Relaxed surfaces of La5NSe4 (C2/m)

Miller indices refer to the conventional cell with roughly a = 7.3 Å, b = 21.0 Å, c = 7.3 Å, beta = 109.5°. A slab's termination, or an adsorbate's site, needn't be the most stable one. Unless it was free, the lattice is the bulk crystal's, which may come from another functional.

A (10-1) slab (40 La, 8 N and 32 Se atoms), relaxed in r2SCAN:
80
Lattice="8.4911 0 0 0 20.8662 0 0 0 25.1534" pbc="T T F"
Se 2.116 0 7.727
Se 6.364 0 7.784
Se 2.131 4.294 7.767
Se 2.131 16.572 7.767
Se 6.323 4.36 7.88
Se 6.323 16.506 7.88
La 4.236 2.168 8.071
La 4.236 18.698 8.071
Se 6.394 8.482 8.163
Se 6.394 12.384 8.163
La 0.107 6.441 8.326
La 3.961 6.663 8.288
La 3.961 14.204 8.288
La 0.107 14.425 8.326
La 8.487 2.148 8.411
La 0.471 10.433 8.393
La 3.968 10.433 8.424
La 8.487 18.718 8.411
N 2.293 8.581 8.558
N 2.293 12.286 8.558
La 1.781 0 10.848
La 6.708 0 10.908
N 8.467 2.101 10.915
La 6.596 3.938 10.948
La 1.923 3.994 10.917
La 1.923 16.872 10.917
La 6.596 16.929 10.948
N 8.467 18.766 10.915
Se 4.239 1.975 10.966
Se 4.239 18.891 10.966
La 2.115 8.311 11.075
La 2.115 12.555 11.075
Se 4.275 6.134 11.16
Se 8.454 6.256 11.216
Se 8.454 14.61 11.216
Se 4.275 14.732 11.16
Se 4.233 10.433 11.327
Se 8.478 10.433 11.259
La 6.358 8.363 11.562
La 6.358 12.504 11.562
La 0.009 2.071 13.591
La 0.009 18.796 13.591
Se 2.134 0 13.827
Se 6.381 0 13.895
Se 6.404 4.177 13.938
Se 6.404 16.689 13.938
Se 2.092 4.299 13.993
Se 2.092 16.567 13.993
La 4.252 2.122 14.078
La 4.252 18.744 14.078
La 4.444 6.439 14.236
La 8.262 6.495 14.205
N 6.391 8.333 14.239
Se 2.128 8.458 14.188
La 8.15 10.433 14.246
Se 2.128 12.408 14.188
N 6.391 12.534 14.239
La 4.444 14.427 14.236
La 8.262 14.371 14.205
La 4.586 10.433 14.305
N 4.074 1.853 16.595
N 4.074 19.014 16.595
La 2.399 0 16.73
La 6.371 8.285 16.743
La 6.371 12.581 16.743
La 5.896 0 16.761
La 6.26 3.992 16.828
La 6.26 16.874 16.828
La 2.406 3.77 16.866
La 2.406 17.096 16.866
Se 8.464 1.951 16.991
Se 8.464 18.915 16.991
La 2.131 8.265 17.083
La 2.131 12.601 17.083
Se 0.044 6.073 17.273
Se 0.044 14.793 17.273
Se 4.236 6.139 17.386
Se 0.003 10.433 17.37
Se 4.251 10.433 17.426
Se 4.236 14.727 17.386

A (151) slab (40 La, 8 N and 32 Se atoms), relaxed in r2SCAN:
80
Lattice="11.9402 0 0 -2.9898 14.883 0 0 0 25.2221" pbc="T T F"
Se 2.981 1.387 7.82
Se -0.019 10.336 7.814
Se 5.987 10.303 7.833
Se -0.025 4.408 7.928
Se 8.911 13.268 7.926
Se 5.974 4.346 7.951
Se 8.919 1.445 8.127
Se 2.952 7.405 8.166
La 6.356 7.36 8.236
La 2.987 10.594 8.233
La 5.905 1.297 8.326
La 0.032 1.388 8.262
La 8.947 4.708 8.307
La -0.229 7.388 8.263
La 0.01 13.295 8.294
La 5.67 13.277 8.25
N 8.795 7.061 8.495
N 3.322 12.941 8.545
La 2.975 4.385 8.616
La 8.957 10.217 8.558
La 8.949 7.597 10.944
La 2.967 13.249 10.925
La 2.993 1.639 11.013
La -0.298 10.316 10.994
La 6.248 10.28 11.034
La 8.96 12.933 11.032
La 0.305 4.303 11.1
La 5.67 4.326 11.106
N 2.983 4.422 11.083
Se 0.002 7.304 11.133
Se 5.951 7.305 11.123
Se 2.969 10.194 11.129
N 8.948 10.289 11.112
Se -0.008 1.245 11.169
Se 5.983 1.357 11.228
Se 8.961 4.414 11.191
Se 5.974 13.289 11.157
Se -0.021 13.371 11.195
La 2.974 7.067 11.389
La 8.956 1.382 11.552
La 8.956 10.218 13.67
La 2.998 4.533 13.833
Se 8.952 7.185 14.031
Se -0.011 10.243 13.994
Se 3.003 13.112 14.027
N 8.964 1.31 14.11
Se 3.003 1.406 14.093
Se 0.021 4.294 14.099
Se 5.97 4.296 14.089
N 2.989 7.178 14.139
La 0.302 7.273 14.116
La 5.667 7.297 14.122
Se 5.98 10.355 14.053
Se 8.949 13.194 14.065
La 6.27 1.284 14.228
La 11.664 1.32 14.188
La 2.979 9.961 14.209
La 5.962 13.549 14.19
La 8.963 4.003 14.278
La 0.015 13.234 14.297
La 2.997 7.215 16.606
La 8.955 1.382 16.664
N 9.117 4.539 16.727
N -0.34 13.541 16.677
La 8.965 6.891 16.915
La 0.067 10.302 16.896
La 2.973 13.187 16.928
La 2.985 1.006 16.989
La -0.384 4.239 16.986
La 6.201 4.211 16.959
La 5.94 10.212 16.96
La 9.252 13.206 16.972
Se 3.02 4.195 17.056
Se 8.993 10.154 17.095
Se 5.997 7.192 17.295
Se -0.002 7.254 17.272
Se 6.011 13.215 17.296
Se -0.015 1.296 17.39
Se 5.991 1.263 17.409
Se 2.991 10.213 17.402

A (11-1) slab (40 La, 8 N and 32 Se atoms), relaxed in r2SCAN:
80
Lattice="11.0577 0 0 -3.2622 16.666 0 0 0 27.1304" pbc="T T F"
La -2.448 15.343 8.041
La 0.266 1.534 8.078
Se 1.118 4.404 8.382
Se -0.551 13.01 8.351
N 2.267 0.421 8.822
La 1.664 10.953 8.948
La 2.385 7.124 8.956
La 0.911 15.526 9.084
La 3.462 2.668 9.161
N 0.966 8.832 9.182
Se 6.048 1.194 9.302
Se 4.319 9.478 9.264
Se 5.034 5.356 9.408
Se 3.443 13.639 9.353
La 5.09 16.104 10.029
La 6.566 7.781 10.265
Se 8.214 10.258 10.534
La 5.693 11.877 10.545
Se 9.818 1.963 10.641
La 7.309 3.653 10.602
Se 9.003 6.098 10.569
Se 7.382 14.351 10.6
La -0.398 8.558 11.031
La 1.189 0.191 11.303
La -1.41 12.721 11.542
La 0.213 4.384 11.577
Se 1.097 11.065 11.835
Se 2.696 2.686 11.944
Se 2.04 6.863 11.89
Se 0.429 15.21 11.924
La 2.967 13.354 12.429
La 5.331 1.268 12.464
La 4.543 4.982 12.478
La 3.689 9.605 12.459
Se 4.377 16.009 12.924
N 6.668 3.504 13.008
N 5.038 11.784 12.957
Se 5.92 7.635 13.11
La 7.336 10.41 13.533
La 6.647 13.914 13.544
La 8.982 2.126 13.586
La 8.293 5.63 13.598
Se -1.348 8.405 14.02
N -2.097 12.537 14.123
Se 0.195 0.032 14.206
N -0.467 4.256 14.173
La 1.604 2.687 14.702
La 0.883 6.435 14.672
La 0.028 11.058 14.652
La -0.76 14.773 14.667
Se 4.142 0.831 15.206
Se 2.531 9.177 15.24
Se 1.875 13.355 15.187
Se 3.475 4.976 15.296
La 5.981 3.319 15.589
La 4.358 11.656 15.553
La 3.382 15.85 15.828
La 4.969 7.482 16.1
Se 8.247 1.69 16.531
La 8.32 12.388 16.529
Se 5.811 14.078 16.49
La 9.936 4.163 16.585
Se 7.415 5.783 16.596
Se 6.626 9.942 16.561
La 9.063 8.26 16.865
La 7.277 16.602 17.101
Se -0.463 10.684 17.722
Se 1.129 2.402 17.777
Se -1.476 14.846 17.829
Se 0.253 6.562 17.867
N 3.605 7.208 17.949
La 3.66 0.514 18.047
La 1.11 13.372 17.969
La 2.907 5.087 18.182
La 2.187 8.916 18.174
N 2.304 15.62 18.309
Se 3.453 11.636 18.748
Se 5.122 3.031 18.779
La 7.019 0.697 19.09
La 4.305 14.506 19.053

A (131) slab (30 La, 6 N and 24 Se atoms), relaxed in r2SCAN:
60
Lattice="11.9402 0 0 2.9822 12.2232 0 0 0 26.4048" pbc="T T F"
Se 3.051 2.31 7.913
Se 8.995 2.288 8.04
La 6.027 1.643 8.292
La 11.967 2.208 8.267
Se 3.037 11.586 8.691
La 6.11 11.746 9.048
La 11.916 11.704 9.089
N 8.857 11.754 9.194
Se 11.988 8.762 9.278
Se 5.987 8.823 9.376
La 8.996 9.245 9.624
La 2.994 8.793 10.092
Se 9.007 6.128 10.206
La 12.302 6.048 10.364
La 5.917 6.088 10.427
N 2.781 6.028 10.705
La 3.004 3.63 10.795
Se 5.969 3.138 10.871
Se 11.943 3.031 11.051
La 8.933 3.269 11.292
La 6.031 0.191 11.64
Se 9.004 0.309 11.839
Se 3.003 0.39 11.777
La 2.995 12.098 11.77
La 12.165 9.59 12.407
N 3.015 9.539 12.491
Se 8.944 9.505 12.55
La 5.725 9.594 12.514
La 3.001 6.906 13.036
Se 5.972 6.693 13.202
Se 11.942 6.693 13.202
La 8.943 6.481 13.369
La 6.219 3.793 13.89
N 8.928 3.848 13.914
Se 3 3.882 13.855
La 11.719 3.796 13.998
Se 5.959 0.773 14.628
Se 11.898 0.854 14.566
La 8.949 1.289 14.635
La 2.93 0.972 14.765
La 3.011 10.117 15.112
Se 11.941 10.355 15.353
Se 5.975 10.249 15.533
La 8.94 9.756 15.609
N 9.163 7.359 15.699
La 6.027 7.299 15.978
La 11.582 7.339 16.041
Se 2.937 7.259 16.198
La 8.95 4.594 16.313
La 2.948 4.142 16.781
Se 5.957 4.564 17.028
Se 11.896 4.625 17.127
N 3.087 1.632 17.21
La 11.968 1.683 17.316
La 5.834 1.641 17.357
Se 8.907 1.8 17.713
La 11.917 11.179 18.138
La 5.917 11.743 18.113
Se 2.949 11.099 18.365
Se 8.893 11.077 18.492
